Relaxed structures: PtTe2 on WSeS

In the stack, the two sheets are strained by up to about 3% to share a cell.

The stack (Pt9S13Se13Te18W13), relaxed in r2SCAN+rVV10:
66
Lattice="11.7784 0 0 -5.8892 10.2004 0 0 0 23.6339" pbc="T T F"
Se 6.796 0.262 7.01
Se 3.625 1.047 7.011
Se 0.453 1.83 7.012
Se 9.06 2.616 7.011
Se 5.889 3.4 7.012
Se 2.718 4.184 7.012
Se -0.453 4.969 7.008
Se 8.153 5.754 7.01
Se 4.982 6.538 7.012
Se 1.812 7.322 7.008
Se -1.358 8.108 7.006
Se -4.531 8.893 7.01
Se 4.077 9.678 7.012
W 0 0 8.703
W 8.608 0.785 8.702
W 5.438 1.569 8.702
W 2.266 2.353 8.702
W -0.907 3.139 8.7
W 7.701 3.924 8.702
W 4.53 4.708 8.703
W 1.357 5.491 8.698
W -1.812 6.278 8.695
W 6.794 7.063 8.7
W 3.623 7.846 8.701
W 0.454 8.63 8.696
W -2.717 9.416 8.697
S 6.797 0.257 10.219
S 3.629 1.044 10.222
S 0.453 1.833 10.225
S 9.059 2.619 10.224
S 5.89 3.401 10.227
S 2.715 4.184 10.225
S -0.458 4.972 10.214
S 8.155 5.76 10.218
S 4.981 6.539 10.226
S 1.808 7.318 10.216
S -1.356 8.108 10.208
S -4.525 8.894 10.221
S 4.075 9.675 10.225
Te 2.271 1.303 13.806
Te 6.197 1.308 13.807
Te 10.126 1.304 13.805
Te 0.316 4.701 13.811
Te 4.238 4.703 13.804
Te 8.161 4.699 13.808
Te -1.656 8.103 13.815
Te 2.276 8.109 13.81
Te 6.195 8.101 13.806
Pt 0.309 0.17 15.227
Pt 4.236 0.171 15.23
Pt 8.163 0.171 15.229
Pt -1.653 3.57 15.228
Pt 2.273 3.57 15.229
Pt 6.2 3.57 15.23
Pt -3.618 6.97 15.229
Pt 0.311 6.971 15.229
Pt 4.237 6.97 15.23
Te -1.653 5.837 16.65
Te -3.617 9.237 16.65
Te 0.31 2.436 16.65
Te 4.237 2.437 16.651
Te 8.163 2.438 16.651
Te 2.273 5.836 16.651
Te 6.198 5.837 16.651
Te 0.311 9.237 16.65
Te 4.236 9.237 16.651
